Relaxed structures from a DFT study of W on Ir's site at the 1/2⟨110⟩ 60° dislocation in Ir (Fm-3m)

They can include metastable forms and reference structures, such as a clean host or a free molecule. Learned potentials proposed many of the starting structures, and made any amorphous part.

The defect in the dipole's cell (Ir629W), relaxed in PBEsol with the first 420 atoms held:
630
Lattice="41.2196 0 -0.6772 1.2199 26.5685 0.7014 0 0 8.1259" pbc="T T T"
Ir 29.19 1.041 -0.292
Ir 24.336 1.26 -0.314
Ir 30.854 3.17 -0.224
Ir 26.027 3.374 -0.24
Ir 32.51 5.323 -0.163
Ir 27.737 5.492 -0.171
Ir 22.82 5.698 -0.175
Ir 37.247 5.254 -0.142
Ir 34.148 7.5 -0.118
Ir 38.822 7.468 -0.115
Ir 29.502 7.641 -0.119
Ir 24.94 7.872 -0.109
Ir 20.484 8.04 -0.073
Ir 35.735 9.694 -0.085
Ir 40.367 9.702 -0.11
Ir 31.114 9.81 -0.072
Ir 26.536 10.019 -0.053
Ir 16.011 7.983 0.024
Ir 21.998 10.23 -0.01
Ir 32.693 11.983 -0.032
Ir 28.119 12.183 -0.007
Ir 23.564 12.403 0.025
Ir 29.71 14.351 0.036
Ir 17.475 10.246 0.074
Ir 19.005 12.484 0.07
Ir 25.146 14.57 0.064
Ir 15.953 14.682 0.139
Ir 20.551 14.695 0.09
Ir 31.289 16.51 0.081
Ir 26.728 16.74 0.107
Ir 22.118 16.889 0.12
Ir 12.946 10.178 0.213
Ir 14.444 12.432 0.158
Ir 11.351 14.57 0.23
Ir 28.342 18.902 0.157
Ir 23.715 19.074 0.159
Ir 30.177 21.048 0.21
Ir 25.382 21.24 0.206
Ir 11.497 7.925 0.259
Ir 9.859 12.287 0.304
Ir 31.897 23.159 0.285
Ir 27.056 23.379 0.269
Ir 28.732 25.497 0.338
Ir 23.893 25.694 0.313
Ir 8.376 9.992 0.387
Ir 2.274 7.549 0.544
Ir 6.922 7.704 0.468
Ir 3.773 9.811 0.503
Ir 0.762 5.301 0.563
Ir 5.506 5.436 0.586
Ir 8.803 3.365 0.669
Ir 10.305 5.602 0.677
Ir 12.145 1.304 0.775
Ir 17.028 1.386 0.948
Ir 13.699 3.519 0.879
Ir 21.9 1.357 1.022
Ir 18.641 3.585 1.041
Ir 31.609 0.943 1.074
Ir 26.766 1.15 1.052
Ir 33.252 3.097 1.143
Ir 28.447 3.265 1.122
Ir 23.597 3.489 1.104
Ir 15.245 5.711 1.092
Ir 34.88 5.274 1.2
Ir 39.614 5.263 1.228
Ir 30.131 5.398 1.186
Ir 25.317 5.599 1.183
Ir 20.22 5.746 1.175
Ir 36.484 7.469 1.239
Ir 41.159 7.496 1.235
Ir 31.819 7.558 1.235
Ir 27.206 7.746 1.238
Ir 18.258 8.008 1.315
Ir 22.705 7.995 1.259
Ir 33.421 9.737 1.276
Ir 38.051 9.682 1.26
Ir 28.818 9.905 1.289
Ir 24.265 10.141 1.319
Ir 34.992 11.925 1.309
Ir 30.401 12.073 1.334
Ir 19.733 10.259 1.379
Ir 25.842 12.299 1.363
Ir 21.284 12.469 1.398
Ir 31.987 14.239 1.375
Ir 27.432 14.466 1.405
Ir 22.851 14.649 1.43
Ir 13.752 7.978 1.495
Ir 15.216 10.219 1.49
Ir 16.726 12.467 1.462
Ir 13.652 14.636 1.533
Ir 18.251 14.704 1.465
Ir 29.015 16.632 1.451
Ir 24.428 16.827 1.468
Ir 15.171 16.891 1.512
Ir 19.802 16.921 1.481
Ir 30.62 18.785 1.506
Ir 26.037 19 1.513
Ir 16.707 19.131 1.51
Ir 21.382 19.122 1.511
Ir 13.537 21.285 1.504
Ir 18.272 21.353 1.531
Ir 15.081 23.522 1.514
Ir 11.82 25.629 1.454
Ir 12.154 12.372 1.579
Ir 27.77 21.151 1.564
Ir 23.007 21.306 1.554
Ir 29.471 23.274 1.63
Ir 24.653 23.467 1.613
Ir 19.867 23.557 1.579
Ir 16.652 25.742 1.564
Ir 21.483 25.749 1.647
Ir 9.222 7.81 1.74
Ir 10.664 10.097 1.656
Ir 31.159 25.386 1.703
Ir 26.309 25.604 1.682
Ir 6.079 9.893 1.807
Ir 3.131 5.362 1.928
Ir 4.603 7.618 1.871
Ir 1.461 9.747 1.895
Ir 6.399 3.274 1.99
Ir 7.892 5.521 1.958
Ir 9.719 1.218 2.072
Ir 11.224 3.461 2.081
Ir 14.583 1.353 2.225
Ir 19.468 1.397 2.347
Ir 16.165 3.555 2.34
Ir 12.782 5.647 2.277
Ir 29.19 1.041 2.416
Ir 24.336 1.26 2.395
Ir 21.138 3.581 2.435
Ir 30.854 3.17 2.485
Ir 26.027 3.374 2.469
Ir 32.51 5.323 2.546
Ir 27.737 5.492 2.538
Ir 17.706 5.741 2.507
Ir 22.82 5.698 2.534
Ir 37.247 5.254 2.567
Ir 34.148 7.5 2.59
Ir 38.822 7.468 2.594
Ir 29.502 7.641 2.589
Ir 24.94 7.872 2.6
Ir 20.484 8.04 2.636
Ir 35.735 9.694 2.624
Ir 40.367 9.702 2.598
Ir 31.114 9.81 2.636
Ir 16.011 7.983 2.732
Ir 26.536 10.019 2.656
Ir 21.998 10.23 2.698
Ir 32.693 11.983 2.677
Ir 28.119 12.183 2.702
Ir 23.564 12.403 2.733
Ir 29.71 14.351 2.745
Ir 17.475 10.246 2.783
Ir 19.005 12.484 2.778
Ir 25.146 14.57 2.772
Ir 15.953 14.682 2.848
Ir 20.551 14.695 2.799
Ir 31.289 16.51 2.79
Ir 26.728 16.74 2.816
Ir 17.486 16.921 2.847
Ir 22.118 16.889 2.828
Ir 12.688 23.464 2.837
Ir 12.946 10.178 2.922
Ir 14.444 12.432 2.867
Ir 11.351 14.57 2.938
Ir 12.857 16.839 2.896
Ir 28.342 18.902 2.866
Ir 14.371 19.093 2.871
Ir 19.045 19.142 2.863
Ir 23.715 19.074 2.867
Ir 30.177 21.048 2.919
Ir 25.382 21.24 2.915
Ir 15.905 21.333 2.87
Ir 20.639 21.343 2.898
Ir 17.475 23.554 2.904
Ir 14.233 25.7 2.857
Ir 11.497 7.925 2.968
Ir 9.859 12.287 3.013
Ir 31.897 23.159 2.993
Ir 27.056 23.379 2.977
Ir 22.258 23.529 2.953
Ir 28.732 25.497 3.046
Ir 23.893 25.694 3.022
Ir 19.07 25.762 2.969
Ir 8.376 9.992 3.096
Ir 6.922 7.704 3.177
Ir 3.773 9.811 3.212
Ir 0.762 5.301 3.272
Ir 5.506 5.436 3.295
Ir 2.274 7.549 3.253
Ir 8.803 3.365 3.377
Ir 10.305 5.602 3.386
Ir 12.145 1.304 3.484
Ir 13.699 3.519 3.587
Ir 17.028 1.386 3.657
Ir 21.9 1.357 3.731
Ir 18.641 3.585 3.749
Ir 31.609 0.943 3.783
Ir 26.766 1.15 3.761
Ir 28.447 3.265 3.831
Ir 23.597 3.489 3.813
Ir 15.245 5.711 3.801
Ir 33.252 3.097 3.852
Ir 34.88 5.274 3.908
Ir 39.614 5.263 3.937
Ir 30.131 5.398 3.894
Ir 25.317 5.599 3.892
Ir 20.22 5.746 3.883
Ir 36.484 7.469 3.947
Ir 41.159 7.496 3.944
Ir 31.819 7.558 3.943
Ir 27.206 7.746 3.947
Ir 18.258 8.008 4.023
Ir 22.705 7.995 3.968
Ir 33.421 9.737 3.985
Ir 38.051 9.682 3.968
Ir 28.818 9.905 3.998
Ir 24.265 10.141 4.028
Ir 34.992 11.925 4.018
Ir 30.401 12.073 4.043
Ir 19.733 10.259 4.088
Ir 25.842 12.299 4.071
Ir 21.284 12.469 4.106
Ir 31.987 14.239 4.084
Ir 27.432 14.466 4.114
Ir 22.851 14.649 4.139
Ir 13.752 7.978 4.203
Ir 15.216 10.219 4.199
Ir 16.726 12.467 4.17
Ir 13.652 14.636 4.241
Ir 18.251 14.704 4.174
Ir 29.015 16.632 4.16
Ir 24.428 16.827 4.177
Ir 15.171 16.891 4.221
Ir 19.802 16.921 4.19
Ir 30.62 18.785 4.215
Ir 26.037 19 4.222
Ir 16.707 19.132 4.218
Ir 21.382 19.122 4.219
Ir 13.537 21.285 4.213
Ir 18.272 21.353 4.239
Ir 15.081 23.522 4.222
Ir 11.82 25.629 4.163
Ir 12.154 12.372 4.288
Ir 27.77 21.151 4.273
Ir 23.007 21.306 4.263
Ir 29.471 23.274 4.339
Ir 24.653 23.467 4.322
Ir 19.867 23.557 4.287
Ir 16.652 25.742 4.273
Ir 9.222 7.81 4.449
Ir 10.664 10.097 4.365
Ir 31.159 25.386 4.411
Ir 26.309 25.604 4.39
Ir 21.483 25.749 4.355
Ir 6.079 9.893 4.516
Ir 3.131 5.362 4.637
Ir 4.603 7.618 4.579
Ir 1.461 9.747 4.604
Ir 6.399 3.274 4.699
Ir 7.892 5.521 4.667
Ir 9.719 1.218 4.78
Ir 11.224 3.461 4.79
Ir 14.583 1.353 4.933
Ir 16.165 3.555 5.048
Ir 12.782 5.647 4.985
Ir 29.19 1.041 5.125
Ir 24.336 1.26 5.103
Ir 19.468 1.397 5.056
Ir 21.138 3.581 5.144
Ir 30.854 3.17 5.194
Ir 26.027 3.374 5.178
Ir 27.737 5.492 5.246
Ir 17.706 5.741 5.216
Ir 22.82 5.698 5.243
Ir 32.51 5.323 5.254
Ir 37.247 5.254 5.275
Ir 34.148 7.5 5.299
Ir 38.822 7.468 5.302
Ir 29.502 7.641 5.298
Ir 24.94 7.872 5.308
Ir 20.484 8.04 5.344
Ir 35.735 9.694 5.333
Ir 40.367 9.702 5.307
Ir 31.114 9.81 5.345
Ir 16.011 7.983 5.441
Ir 26.536 10.019 5.365
Ir 21.998 10.23 5.407
Ir 32.693 11.983 5.385
Ir 28.119 12.183 5.411
Ir 23.564 12.403 5.442
Ir 17.475 10.246 5.492
Ir 19.005 12.484 5.487
Ir 29.71 14.351 5.454
Ir 25.146 14.57 5.481
Ir 20.551 14.695 5.508
Ir 31.289 16.51 5.499
Ir 26.728 16.74 5.525
Ir 22.118 16.889 5.537
Ir 12.688 23.464 5.546
Ir 12.946 10.178 5.63
Ir 14.444 12.432 5.576
Ir 11.351 14.57 5.647
Ir 15.953 14.682 5.556
Ir 12.857 16.839 5.605
Ir 17.486 16.921 5.556
Ir 28.342 18.902 5.574
Ir 14.371 19.093 5.58
Ir 19.045 19.142 5.572
Ir 23.715 19.074 5.576
Ir 30.177 21.048 5.628
Ir 25.382 21.24 5.623
Ir 15.905 21.333 5.579
Ir 20.639 21.343 5.607
Ir 17.475 23.554 5.613
Ir 14.233 25.7 5.565
Ir 11.497 7.925 5.676
Ir 9.859 12.287 5.722
Ir 31.897 23.159 5.702
Ir 27.056 23.379 5.686
Ir 22.258 23.529 5.662
Ir 23.893 25.694 5.73
Ir 19.07 25.762 5.678
Ir 8.376 9.992 5.804
Ir 28.732 25.497 5.755
Ir 6.922 7.704 5.885
Ir 3.773 9.811 5.921
Ir 0.762 5.301 5.981
Ir 5.506 5.436 6.003
Ir 2.274 7.549 5.961
Ir 8.803 3.365 6.086
Ir 10.305 5.602 6.094
Ir 12.145 1.304 6.192
Ir 13.699 3.519 6.296
Ir 17.028 1.386 6.366
Ir 21.9 1.357 6.439
Ir 31.609 0.943 6.492
Ir 26.766 1.15 6.47
Ir 28.447 3.265 6.539
Ir 23.597 3.489 6.521
Ir 18.641 3.585 6.458
Ir 15.245 5.711 6.509
Ir 33.252 3.097 6.561
Ir 34.88 5.274 6.617
Ir 39.614 5.263 6.645
Ir 30.131 5.398 6.603
Ir 25.317 5.599 6.6
Ir 20.22 5.746 6.592
Ir 36.484 7.469 6.656
Ir 41.159 7.496 6.652
Ir 31.819 7.558 6.652
Ir 27.206 7.746 6.655
Ir 18.258 8.008 6.732
Ir 22.705 7.995 6.677
Ir 33.421 9.737 6.694
Ir 38.051 9.682 6.677
Ir 28.818 9.905 6.707
Ir 24.265 10.141 6.737
Ir 34.992 11.925 6.726
Ir 19.733 10.259 6.796
Ir 30.401 12.073 6.752
Ir 25.842 12.299 6.78
Ir 21.284 12.469 6.815
Ir 31.987 14.239 6.792
Ir 27.432 14.466 6.823
Ir 22.851 14.649 6.848
Ir 13.752 7.978 6.912
Ir 15.216 10.219 6.908
Ir 16.726 12.467 6.879
Ir 18.251 14.704 6.882
Ir 29.015 16.632 6.869
Ir 24.428 16.827 6.886
Ir 15.171 16.891 6.929
Ir 19.802 16.921 6.899
Ir 30.62 18.785 6.923
Ir 26.037 19 6.931
Ir 16.707 19.132 6.927
Ir 21.382 19.122 6.928
Ir 13.537 21.285 6.922
Ir 18.272 21.353 6.948
Ir 15.081 23.522 6.931
Ir 11.82 25.629 6.871
Ir 12.154 12.372 6.997
Ir 13.652 14.636 6.95
Ir 27.77 21.151 6.981
Ir 23.007 21.306 6.971
Ir 29.471 23.274 7.048
Ir 24.653 23.467 7.03
Ir 19.867 23.557 6.996
Ir 16.652 25.742 6.982
Ir 10.664 10.097 7.074
Ir 31.159 25.386 7.12
Ir 26.309 25.604 7.099
Ir 21.483 25.749 7.064
Ir 9.222 7.81 7.158
Ir 6.079 9.893 7.224
Ir 3.131 5.362 7.346
Ir 4.603 7.618 7.288
Ir 1.461 9.747 7.313
Ir 6.399 3.274 7.407
Ir 7.892 5.521 7.376
Ir 9.719 1.218 7.489
Ir 11.224 3.461 7.498
Ir 14.583 1.353 7.642
Ir 12.782 5.647 7.694
Ir 19.468 1.397 7.765
Ir 16.165 3.555 7.757
Ir 21.138 3.581 7.852
Ir 17.706 5.741 7.925
Ir 12.857 16.839 8.313
Ir 17.486 16.921 8.265
Ir 14.371 19.093 8.289
Ir 19.045 19.142 8.28
Ir 15.905 21.333 8.287
Ir 20.639 21.343 8.316
Ir 12.688 23.464 8.254
Ir 17.475 23.554 8.321
Ir 14.233 25.7 8.274
Ir 22.258 23.529 8.371
Ir 19.07 25.762 8.387
Ir 34.018 0.876 -0.265
Ir 38.844 0.857 -0.206
Ir 35.643 3.057 -0.196
Ir 40.428 3.072 -0.141
Ir 37.294 11.905 -0.061
Ir 40.35 16.369 -0.065
Ir 38.829 14.134 -0.048
Ir 34.267 14.158 0.005
Ir 35.827 16.354 0.035
Ir 41.798 18.671 0.023
Ir 37.316 18.583 0.102
Ir 32.866 18.651 0.143
Ir 35.206 20.879 0.216
Ir 40.219 20.881 0.253
Ir 36.825 23.021 0.327
Ir 6.763 14.38 0.368
Ir 41.766 23.057 0.429
Ir 38.461 25.214 0.417
Ir 33.589 25.286 0.361
Ir 5.271 12.087 0.453
Ir 2.174 14.211 0.526
Ir 3.67 16.466 0.462
Ir 2.455 0.947 0.592
Ir 3.996 3.19 0.603
Ir 0.671 11.952 0.558
Ir 7.291 1.121 0.675
Ir 36.427 0.848 1.113
Ir 38.035 3.047 1.184
Ir 3.919 20.996 1.245
Ir 2.117 25.277 1.236
Ir 39.591 11.913 1.269
Ir 36.548 14.125 1.339
Ir 41.108 14.161 1.265
Ir 38.091 16.357 1.348
Ir 33.559 16.404 1.417
Ir 39.548 18.63 1.426
Ir 5.468 23.195 1.372
Ir 6.979 25.445 1.374
Ir 35.092 18.575 1.482
Ir 12.04 19.036 1.537
Ir 8.788 21.141 1.475
Ir 10.289 23.389 1.451
Ir 9.056 14.481 1.648
Ir 10.549 16.768 1.586
Ir 7.408 18.865 1.637
Ir 32.639 20.942 1.567
Ir 37.708 20.862 1.591
Ir 7.566 12.184 1.739
Ir 5.958 16.57 1.724
Ir 39.305 23.033 1.729
Ir 34.335 23.062 1.653
Ir 36.022 25.224 1.736
Ir 4.469 14.28 1.806
Ir 40.888 25.256 1.838
Ir 0.043 0.89 1.885
Ir 1.601 3.12 1.927
Ir 2.971 12.012 1.866
Ir 1.396 16.41 1.899
Ir 2.863 18.643 1.872
Ir 4.871 1.028 1.99
Ir 1.443 20.904 2.34
Ir 34.018 0.875 2.444
Ir 38.843 0.855 2.506
Ir 35.641 3.058 2.513
Ir 40.427 3.071 2.569
Ir 37.293 11.903 2.647
Ir 40.351 16.38 2.646
Ir 3.004 23.109 2.6
Ir 38.828 14.135 2.662
Ir 34.267 14.157 2.714
Ir 35.826 16.353 2.744
Ir 41.808 18.639 2.707
Ir 4.546 25.346 2.673
Ir 37.315 18.573 2.813
Ir 6.408 21.048 2.801
Ir 11.162 21.22 2.847
Ir 7.886 23.299 2.771
Ir 9.406 25.544 2.768
Ir 32.865 18.651 2.851
Ir 9.719 18.957 2.928
Ir 35.178 20.881 2.927
Ir 8.25 16.676 2.999
Ir 40.211 20.88 2.97
Ir 36.802 23.023 3.037
Ir 6.764 14.38 3.076
Ir 5.12 18.746 3.106
Ir 41.758 23.065 3.144
Ir 38.449 25.21 3.126
Ir 33.59 25.286 3.07
Ir 5.271 12.088 3.162
Ir 2.175 14.208 3.237
Ir 3.672 16.473 3.17
Ir 2.457 0.946 3.298
Ir 3.996 3.189 3.311
Ir 0.67 11.95 3.267
Ir 7.29 1.121 3.383
Ir 36.427 0.848 3.823
Ir 38.033 3.048 3.889
Ir 3.938 20.997 3.946
Ir 2.11 25.277 3.944
Ir 39.592 11.915 3.978
Ir 36.549 14.125 4.047
Ir 41.108 14.163 3.972
Ir 33.559 16.405 4.126
Ir 38.091 16.355 4.058
Ir 39.554 18.628 4.132
Ir 5.476 23.199 4.081
Ir 6.982 25.447 4.081
Ir 35.091 18.575 4.191
Ir 12.04 19.035 4.246
Ir 8.788 21.14 4.188
Ir 10.288 23.389 4.16
Ir 10.549 16.768 4.295
Ir 7.407 18.862 4.344
Ir 32.633 20.941 4.275
Ir 37.706 20.859 4.276
Ir 7.566 12.184 4.447
Ir 9.056 14.482 4.357
Ir 5.958 16.571 4.431
Ir 39.303 23.028 4.433
Ir 34.33 23.06 4.365
Ir 36.02 25.222 4.448
Ir 4.47 14.28 4.513
Ir 40.878 25.256 4.521
Ir 0.043 0.888 4.596
Ir 1.602 3.119 4.635
Ir 2.971 12.012 4.575
Ir 1.395 16.418 4.613
Ir 2.86 18.654 4.584
Ir 4.873 1.031 4.698
Ir 1.495 20.945 5.117
Ir 34.018 0.876 5.153
Ir 38.844 0.856 5.218
Ir 35.642 3.057 5.221
Ir 40.428 3.071 5.278
Ir 3.031 23.132 5.305
Ir 37.294 11.904 5.355
Ir 38.829 14.135 5.371
Ir 34.268 14.159 5.422
Ir 40.353 16.39 5.36
Ir 41.815 18.682 5.415
Ir 4.556 25.354 5.386
Ir 35.826 16.354 5.452
Ir 37.315 18.58 5.522
Ir 6.41 21.05 5.496
Ir 7.884 23.3 5.481
Ir 9.406 25.544 5.477
Ir 32.866 18.652 5.561
Ir 9.717 18.958 5.637
Ir 35.197 20.879 5.637
Ir 11.164 21.22 5.554
Ir 8.249 16.676 5.709
Ir 40.24 20.887 5.682
Ir 36.823 23.016 5.748
Ir 6.763 14.381 5.786
Ir 5.116 18.746 5.819
Ir 38.457 25.213 5.834
Ir 33.59 25.285 5.78
Ir 5.271 12.086 5.87
Ir 2.174 14.211 5.944
Ir 3.675 16.458 5.868
Ir 41.79 23.066 5.875
Ir 2.458 0.948 6.006
Ir 3.997 3.19 6.02
Ir 0.671 11.952 5.975
Ir 7.291 1.12 6.091
Ir 36.428 0.847 6.53
Ir 38.033 3.05 6.599
Ir 39.591 11.913 6.686
Ir 41.109 14.163 6.679
Ir 3.903 20.995 6.654
Ir 2.124 25.287 6.653
Ir 36.548 14.125 6.756
Ir 33.559 16.404 6.835
Ir 38.089 16.357 6.765
Ir 39.558 18.615 6.835
Ir 5.459 23.196 6.792
Ir 6.981 25.446 6.789
Ir 35.091 18.575 6.899
Ir 8.787 21.14 6.898
Ir 10.287 23.388 6.87
Ir 10.549 16.768 7.004
Ir 12.04 19.036 6.954
Ir 32.633 20.94 6.985
Ir 37.765 20.858 6.994
Ir 9.056 14.482 7.066
Ir 5.956 16.571 7.14
Ir 7.406 18.866 7.053
Ir 39.306 23.041 7.143
Ir 34.334 23.057 7.073
Ir 7.566 12.185 7.156
Ir 4.469 14.281 7.223
Ir 36.021 25.223 7.155
Ir 40.902 25.24 7.242
Ir 0.043 0.887 7.303
Ir 1.602 3.118 7.344
Ir 2.972 12.01 7.284
Ir 1.396 16.419 7.317
Ir 2.875 18.648 7.297
Ir 4.872 1.03 7.407
W 1.446 20.893 7.773
Ir 2.974 23.093 8.011
Ir 4.573 25.367 8.096
Ir 6.372 21.05 8.206
Ir 7.876 23.295 8.189
Ir 9.402 25.542 8.186
Ir 9.716 18.959 8.345
Ir 11.166 21.221 8.263
Ir 8.248 16.677 8.417
Ir 5.121 18.738 8.529
